Relaxed surfaces of La2Ir2Ga (Cmce)

Miller indices refer to the conventional cell with roughly a = 5.9 Å, b = 9.8 Å, c = 7.7 Å. A slab's termination, or an adsorbate's site, needn't be the most stable one. Unless it was free, the lattice is the bulk crystal's, which may come from another functional.

A (010) slab (6 Ga, 12 Ir and 12 La atoms), relaxed in r2SCAN:
30
Lattice="5.9615 0 0 0 7.5309 0 0 0 28.7378" pbc="T T F"
La 0 0.358 7.829
La 2.981 3.407 7.829
Ir 1.49 5.648 8.845
Ir 4.471 5.648 8.845
Ga 2.981 0.078 9.249
Ga 0 3.688 9.249
Ir 1.49 1.883 10.132
Ir 4.471 1.883 10.132
La 2.981 4.455 11.125
La 0 6.841 11.125
La 2.981 0.733 12.736
La 0 3.032 12.736
Ir 1.49 5.648 13.509
Ir 4.471 5.648 13.509
Ga 0 0 14.369
Ga 2.981 3.765 14.369
Ir 1.49 1.883 15.229
Ir 4.471 1.883 15.229
La 0 4.499 16.001
La 2.981 6.797 16.001
La 0 0.69 17.613
La 2.981 3.076 17.613
Ir 1.49 5.648 18.606
Ir 4.471 5.648 18.606
Ga 0 3.843 19.489
Ga 2.981 7.453 19.489
Ir 1.49 1.883 19.892
Ir 4.471 1.883 19.892
La 2.981 4.124 20.909
La 0 7.173 20.909

A (021) slab (12 Ga, 24 Ir and 24 La atoms), relaxed in r2SCAN:
60
Lattice="5.9615 0 0 0 18.011 0 0 0 28.0285" pbc="T T F"
Ga 0 0.262 8.003
La 0 3.681 8.338
La 2.981 12.379 8.361
La 2.981 16.666 8.737
La 0 7.962 8.782
Ir 1.579 1.158 9.676
Ir 4.382 1.158 9.676
Ga 2.981 3.31 9.797
Ir 1.521 10.25 9.813
Ir 4.44 10.25 9.813
Ga 0 12.271 9.752
Ir 1.509 5.343 10.063
Ir 4.452 5.343 10.063
Ir 1.473 14.265 10.164
Ir 4.488 14.265 10.164
La 2.981 7.844 10.881
La 0 16.84 10.946
La 0 2.943 11.655
Ga 0 6.425 11.797
La 2.981 12.024 11.754
Ga 2.981 15.4 11.875
La 2.981 0.775 12.281
La 0 9.775 12.29
La 2.981 4.918 12.818
La 0 13.928 12.897
Ir 1.486 7.386 13.679
Ir 4.475 7.386 13.679
Ir 1.5 16.375 13.761
Ir 4.462 16.375 13.761
Ga 0 0.441 14.014
Ga 2.981 9.447 14.014
Ir 1.5 2.518 14.268
Ir 4.462 2.518 14.268
Ir 1.486 11.507 14.349
Ir 4.475 11.507 14.349
La 0 4.965 15.131
La 2.981 13.976 15.211
La 2.981 0.107 15.747
La 0 9.118 15.739
Ga 2.981 3.493 16.154
Ga 0 12.468 16.232
La 2.981 6.869 16.274
La 0 15.95 16.374
La 0 2.053 17.083
La 2.981 11.049 17.148
Ir 1.473 4.628 17.864
Ir 4.488 4.628 17.864
Ir 1.509 13.55 17.966
Ir 4.452 13.55 17.966
Ir 1.521 8.643 18.215
Ir 4.44 8.643 18.215
Ga 2.981 15.584 18.232
Ga 0 6.622 18.277
Ir 1.579 17.736 18.353
Ir 4.382 17.736 18.353
La 0 10.931 19.247
La 2.981 2.227 19.291
La 2.981 6.515 19.667
La 0 15.212 19.69
Ga 0 0.62 20.025

A (131) slab (8 Ga, 16 Ir and 16 La atoms), relaxed in r2SCAN:
40
Lattice="9.486 0 0 4.1055 8.6833 0 0 0 25.1947" pbc="T T F"
La 5.547 7.623 8.16
Ir 7.161 2.594 8.339
La 10.937 6.359 8.251
Ir 3.112 1.079 8.381
Ga 5.622 0.606 8.6
Ga 7.71 4.978 8.634
La 4.528 3.696 8.678
La 9.943 2.401 8.808
Ir 8.008 0.034 9.201
Ir 8.339 7.297 9.33
Ir 3.714 6.229 10.187
Ir 9.335 4.951 10.661
Ga 2.238 4.339 11.044
La 3.255 1.124 11.096
La 7.233 2.598 11.066
Ga 4.212 8.613 11.175
La 6.42 6.185 11.507
La 10.418 7.549 11.512
Ir 10.105 2.428 11.84
Ir 4.598 3.836 11.804
Ir 5.36 1.277 13.355
Ir 5.486 8.552 13.391
La 9.152 4.839 13.682
La 3.664 6.203 13.688
Ga 5.872 3.775 14.02
La 8.232 1.107 14.128
La 2.724 2.58 14.099
Ga 7.846 8.049 14.151
Ir 10.235 7.437 14.534
Ir 6.37 6.159 15.007
Ir 11.231 5.091 15.865
Ir 7.457 3.67 15.993
La 5.521 1.304 16.387
La 1.451 0.008 16.516
Ga 9.842 3.099 16.594
Ga 11.86 7.41 16.561
Ir 2.867 2.626 16.814
Ir 8.304 1.11 16.855
La 8.633 6.029 16.943
La 4.537 4.765 17.035

A (130) slab (8 Ga, 16 Ir and 16 La atoms), relaxed in r2SCAN:
40
Lattice="7.5309 0 0 0 10.2151 0 0 0 25.8704" pbc="T T F"
La 4.442 5.916 7.945
La 3.022 9.684 7.885
Ga 3.835 2.62 7.971
Ir 5.382 0.744 8.176
Ir 2.12 4.382 8.356
La 7.022 3.161 8.994
Ga 7.528 10.084 9.237
La 0.582 6.815 9.322
Ir 5.531 8.463 9.259
Ir 1.89 1.634 9.409
Ir 5.667 5.745 10.59
Ga 3.754 7.567 10.716
La 4.453 0.794 10.823
Ir 1.811 9.265 10.804
La 3.11 4.274 10.89
Ir 5.743 3.231 12.107
La 6.762 8.37 12.137
La 0.724 1.595 12.222
Ga 0.067 4.968 12.152
Ir 1.86 6.781 12.217
La 4.489 5.788 13.648
Ir 5.626 0.602 13.654
Ga 3.832 2.416 13.718
La 2.997 9.229 13.733
Ir 1.978 4.153 13.764
La 6.876 3.11 14.981
La 0.687 6.59 15.047
Ir 5.576 8.334 15.066
Ga 7.52 10.032 15.154
Ir 1.901 1.639 15.281
La 4.348 0.569 16.549
Ir 5.656 5.749 16.461
Ga 3.763 7.515 16.633
Ir 1.765 9.136 16.611
La 3.257 4.223 16.876
Ir 5.885 3.002 17.515
Ir 1.617 6.639 17.694
La 0.677 1.467 17.926
Ga 0.07 4.763 17.899
La 6.787 7.914 17.986
